Relaxed surfaces of Zr3Pt4Sb4 (I-42m)

Miller indices refer to the conventional cell with roughly a = 6.4 Å, c = 12.6 Å. A slab's termination, or an adsorbate's site, needn't be the most stable one. Unless it was free, the lattice is the bulk crystal's, which may come from another functional.

A (102) slab (16 Pt, 16 Sb and 12 Zr atoms), relaxed in r2SCAN:
44
Lattice="6.3815 0 0 0 17.8903 0 0 0 21.9919" pbc="T T F"
Sb 6.349 6.432 7.324
Sb 6.289 2.074 7.512
Sb 6.218 15.725 7.52
Zr 3.236 6.467 7.638
Zr 3.149 2.095 7.72
Pt 1.699 4.301 7.782
Pt 1.54 8.604 7.814
Sb 0.314 11.019 7.779
Pt 1.44 13.503 7.777
Zr 3.097 15.654 7.769
Pt 1.574 17.813 8.024
Pt 4.859 6.533 9.738
Sb 3.241 13.099 9.704
Zr 6.362 4.29 9.816
Pt 4.666 2.197 9.882
Zr 0.011 8.746 9.861
Sb 3.249 8.77 9.878
Zr 0.007 13.3 9.879
Pt 4.682 15.405 9.878
Sb 3.183 4.442 10.034
Pt 4.938 10.997 9.991
Sb 3.298 17.764 9.979
Sb 6.374 1.907 11.958
Sb 0.107 6.476 12.013
Pt 1.747 13.243 12.001
Pt 1.475 4.152 12.109
Pt 1.491 8.834 12.114
Zr 3.197 10.939 12.113
Sb 0.058 15.469 12.114
Zr 3.201 15.494 12.131
Zr 3.171 2.059 12.176
Sb 0.05 11.141 12.288
Pt 1.668 17.706 12.254
Pt 4.765 6.426 13.968
Pt 4.889 2.048 14.21
Zr 6.287 8.585 14.223
Pt 4.63 10.736 14.215
Sb 3.504 13.22 14.213
Pt 4.731 15.635 14.178
Zr 6.339 4.254 14.272
Zr 0.045 17.773 14.354
Sb 3.099 4.275 14.48
Sb 3.027 8.515 14.472
Sb 3.158 17.808 14.668

A (102) slab with CO added as an adsorbate (1 C, 1 O, 16 Pt, 16 Sb and 12 Zr atoms), relaxed in r2SCAN with the first 22 atoms held:
46
Lattice="6.3815 0 0 0 17.8903 0 0 0 21.9919" pbc="T T F"
Sb 6.349 6.432 6.074
Sb 6.289 2.074 6.262
Sb 6.218 15.725 6.27
Zr 3.236 6.467 6.388
Zr 3.149 2.095 6.47
Pt 1.699 4.301 6.532
Sb 0.314 11.019 6.529
Pt 1.44 13.503 6.527
Zr 3.097 15.654 6.519
Pt 1.54 8.604 6.564
Pt 1.574 17.813 6.774
Pt 4.859 6.533 8.488
Sb 3.241 13.099 8.454
Pt 4.666 2.197 8.632
Zr 6.362 4.29 8.566
Zr 0.011 8.746 8.611
Sb 3.249 8.77 8.628
Zr 0.007 13.3 8.629
Pt 4.682 15.405 8.628
Pt 4.938 10.997 8.741
Sb 3.298 17.764 8.729
Sb 3.183 4.442 8.784
Sb 6.378 1.906 10.709
Pt 1.75 13.249 10.745
Sb 0.098 6.481 10.769
Zr 3.174 2.054 10.924
Pt 1.468 4.159 10.858
Pt 1.502 8.832 10.857
Zr 3.197 10.945 10.855
Sb 0.063 15.467 10.861
Zr 3.208 15.495 10.879
Sb 0.056 11.147 11.032
Pt 1.673 17.703 10.999
Pt 4.715 6.424 12.782
Pt 4.74 15.636 12.927
Pt 4.913 2.022 12.963
Zr 6.346 8.624 13.045
Pt 4.635 10.781 12.956
Sb 3.498 13.23 12.967
Zr 0.022 4.207 13.116
Zr 0.062 17.761 13.106
Sb 3.132 4.223 13.18
Sb 3.041 8.583 13.213
Sb 3.165 17.803 13.414
C 6.169 6.675 14.176
O 0.13 5.694 14.822

A (102) slab with CO added as an adsorbate (1 C, 1 O, 16 Pt, 16 Sb and 12 Zr atoms), relaxed in r2SCAN with the first 22 atoms held:
46
Lattice="6.3815 0 0 0 17.8903 0 0 0 21.9919" pbc="T T F"
Sb 6.349 6.432 6.074
Sb 6.289 2.074 6.262
Sb 6.218 15.725 6.27
Zr 3.236 6.467 6.388
Zr 3.149 2.095 6.47
Pt 1.699 4.301 6.532
Sb 0.314 11.019 6.529
Pt 1.44 13.503 6.527
Zr 3.097 15.654 6.519
Pt 1.54 8.604 6.564
Pt 1.574 17.813 6.774
Pt 4.859 6.533 8.488
Sb 3.241 13.099 8.454
Pt 4.666 2.197 8.632
Zr 6.362 4.29 8.566
Zr 0.011 8.746 8.611
Sb 3.249 8.77 8.628
Zr 0.007 13.3 8.629
Pt 4.682 15.405 8.628
Pt 4.938 10.997 8.741
Sb 3.298 17.764 8.729
Sb 3.183 4.442 8.784
Sb 6.377 1.91 10.708
Pt 1.747 13.227 10.748
Sb 0.129 6.488 10.753
Pt 1.513 8.852 10.849
Zr 3.174 2.06 10.929
Pt 1.478 4.154 10.857
Zr 3.238 10.944 10.901
Sb 0.057 15.462 10.863
Zr 3.201 15.485 10.879
Sb 0.037 11.13 11.02
Pt 1.667 17.705 11.002
Pt 4.812 6.459 12.718
Pt 4.729 15.637 12.924
Pt 4.892 2.06 12.957
Zr 6.354 4.267 13.022
Zr 6.369 8.607 12.988
Sb 3.441 13.224 12.983
Sb 3.088 8.584 13.148
Zr 0.042 17.775 13.098
Sb 3.119 4.308 13.213
Pt 4.82 10.796 13.18
Sb 3.153 17.811 13.412
C 5.623 11.193 14.872
O 6.048 11.51 15.889

A (102) slab with CO added as an adsorbate (1 C, 1 O, 16 Pt, 16 Sb and 12 Zr atoms), relaxed in r2SCAN with the first 22 atoms held:
46
Lattice="6.3815 0 0 0 17.8903 0 0 0 21.9919" pbc="T T F"
Sb 6.349 6.432 6.074
Sb 6.289 2.074 6.262
Sb 6.218 15.725 6.27
Zr 3.236 6.467 6.388
Zr 3.149 2.095 6.47
Pt 1.699 4.301 6.532
Sb 0.314 11.019 6.529
Pt 1.44 13.503 6.527
Zr 3.097 15.654 6.519
Pt 1.54 8.604 6.564
Pt 1.574 17.813 6.774
Pt 4.859 6.533 8.488
Sb 3.241 13.099 8.454
Pt 4.666 2.197 8.632
Zr 6.362 4.29 8.566
Zr 0.011 8.746 8.611
Sb 3.249 8.77 8.628
Zr 0.007 13.3 8.629
Pt 4.682 15.405 8.628
Pt 4.938 10.997 8.741
Sb 3.298 17.764 8.729
Sb 3.183 4.442 8.784
Sb 6.379 1.906 10.706
Pt 1.739 13.232 10.749
Sb 0.143 6.49 10.752
Zr 3.175 2.056 10.929
Pt 1.482 4.151 10.853
Pt 1.51 8.852 10.854
Zr 3.217 10.955 10.88
Sb 0.055 15.459 10.865
Zr 3.2 15.483 10.877
Sb 0.027 11.13 11.031
Pt 1.668 17.701 10.999
Pt 4.842 6.439 12.726
Pt 4.726 15.637 12.923
Pt 4.893 2.051 12.956
Zr 6.371 4.248 13.025
Sb 3.438 13.217 12.982
Sb 3.108 8.545 13.1
Zr 0.022 8.571 13.056
Pt 4.744 10.841 13.126
Zr 0.041 17.767 13.096
Sb 3.129 4.303 13.21
Sb 3.149 17.804 13.414
C 5.736 10.375 14.709
O 0.027 9.534 15.224
